Relaxed point defects in HfPb2O6 (Pbcn)

Each is one defect in a periodic cell, named by the atoms that it adds and removes. Nearby atoms may have rearranged, and its site needn't be the most stable one. Unless it was free, the lattice is the bulk crystal's, which may come from another functional.

One O vacancy (Hf16O95Pb32), relaxed in r2SCAN:
143
Lattice="0 0 10.7467 -10.0067 0 -5.3734 0 -17.6794 -10.7467" pbc="T T T"
O -8.618 -15.381 -13.786
O -6.234 -17.117 -13.066
Hf -7.503 -15.811 -12.095
Pb -9.997 -12.862 -12.087
O -8.836 -17.068 -11.199
O -3.868 -17.024 -11.241
O -8.614 -14.202 -11.172
O -8.873 -11.198 -11.08
O -6.375 -15.329 -10.421
O -6.111 -12.325 -10.32
Pb -4.99 -16.598 -9.431
Pb -0.005 -16.642 -9.41
Pb -7.498 -13.648 -9.406
Pb -2.499 -13.634 -9.401
O -8.887 -12.344 -8.48
O -3.881 -12.318 -8.471
O -8.671 -9.479 -8.505
O -8.614 -15.35 -8.406
O -3.617 -15.324 -8.411
O -8.895 -6.486 -8.399
O -6.12 -11.174 -7.716
O -6.156 -17.057 -7.647
O -1.164 -17.053 -7.612
O -6.383 -14.192 -7.642
O -1.376 -14.182 -7.645
O -6.34 -8.212 -7.619
Hf -7.49 -15.818 -6.725
Hf -2.487 -15.777 -6.727
Pb -9.994 -12.868 -6.714
Pb -5.003 -12.854 -6.714
Pb -7.511 -9.895 -6.715
Pb -2.497 -9.898 -6.712
Hf -5.005 -6.989 -6.703
O -8.792 -17.101 -5.792
O -3.803 -17.057 -5.84
O -8.615 -14.214 -5.795
O -3.617 -14.187 -5.785
O -8.685 -8.236 -5.808
O -3.659 -8.207 -5.796
O -8.882 -5.345 -5.841
O -8.871 -11.202 -5.709
O -3.875 -11.183 -5.702
O -8.653 -2.345 -5.677
O -6.364 -15.341 -5.041
O -1.372 -15.332 -5.031
O -1.108 -12.336 -4.955
O -6.131 -6.505 -5.027
O -6.114 -12.335 -4.948
O -6.316 -9.458 -4.937
O -1.333 -9.477 -4.917
O -6.552 -3.539 -4.833
Hf -7.413 -1.727 -4.143
Pb -4.959 -16.584 -4.047
Pb -0.004 -16.612 -4.028
Pb -7.499 -13.662 -4.035
Pb -2.494 -13.635 -4.026
Hf -10.003 -10.719 -4.025
Hf -5 -10.705 -4.017
Hf 0.001 -10.712 -4.026
Pb -7.507 -7.8 -4.021
Pb -2.481 -7.775 -4.002
Pb -5.022 -4.832 -4.031
Pb -9.807 -4.535 -3.907
O -8.879 -0.749 -3.155
O -8.893 -12.363 -3.113
O -3.887 -12.333 -3.099
O -8.654 -9.51 -3.128
O -3.67 -9.462 -3.114
O -3.662 -3.484 -3.101
O -3.605 -15.327 -3.027
O -8.841 -6.565 -2.996
O -3.903 -6.499 -3.008
O -6.531 -2.379 -2.387
O -6.375 -14.214 -2.278
O -1.373 -14.191 -2.27
O -6.13 -11.192 -2.339
O -1.118 -11.192 -2.343
O -6.153 -5.354 -2.275
O -1.157 -5.365 -2.279
O -1.172 -17.053 -2.24
O -6.31 -8.244 -2.239
O -1.319 -8.21 -2.219
Pb -2.523 -4.042 -1.352
Pb -5.045 -1.055 -1.36
Hf -2.488 -15.791 -1.33
Pb -5.007 -12.856 -1.338
Pb -7.505 -9.892 -1.325
Pb -2.484 -9.89 -1.331
Hf -5.002 -6.997 -1.321
Hf -0.005 -6.918 -1.264
Pb -7.429 -4.046 -1.242
O -3.612 -14.176 -0.418
O -8.695 -8.219 -0.431
O -3.672 -8.213 -0.414
O -8.913 -5.303 -0.448
O -3.927 -5.342 -0.426
O -8.621 -2.362 -0.368
O -3.681 -2.321 -0.379
O -3.873 -11.174 -0.334
O -6.16 -6.467 0.334
O -1.372 -15.337 0.351
O -1.111 -12.336 0.414
O -6.322 -9.444 0.45
O -1.1 -6.451 0.384
O -1.464 -3.481 0.372
O -6.208 -0.608 0.425
O -1.197 -0.606 0.425
O -1.317 -9.468 0.453
O -6.348 -3.468 0.47
Pb -7.532 -7.771 1.348
Hf -2.494 -1.923 1.301
Hf -4.987 -10.685 1.35
Pb -2.449 -7.737 1.35
Pb -4.976 -4.84 1.37
Hf -7.511 -1.868 1.358
O -8.634 -3.482 2.249
O -8.841 -0.618 2.244
O -3.809 -0.604 2.177
O -3.665 -9.439 2.252
O -3.647 -3.461 2.295
O -3.881 -6.507 2.362
O -1.121 -11.198 3.03
O -1.341 -2.37 3.002
O -1.303 -8.261 3.128
O -1.174 -5.408 3.122
O -6.104 -5.341 3.12
O -6.416 -2.319 3.067
Pb -4.934 -1.051 3.95
Hf -0.01 -6.952 3.982
Pb -2.492 -4.069 4.023
Pb -7.522 -4.047 4.017
Pb -0.024 -1.052 4.045
O -3.916 -5.34 4.964
O -3.643 -2.36 5.014
O -1.116 -6.5 5.725
O -6.137 -0.564 5.726
O -1.402 -3.496 5.798
O -1.183 -0.627 5.827
Pb -0.021 -4.834 6.731
Hf -2.515 -1.894 6.708
O -3.878 -0.643 7.584
O -1.393 -2.34 8.386
Pb -0.019 -1.07 9.397
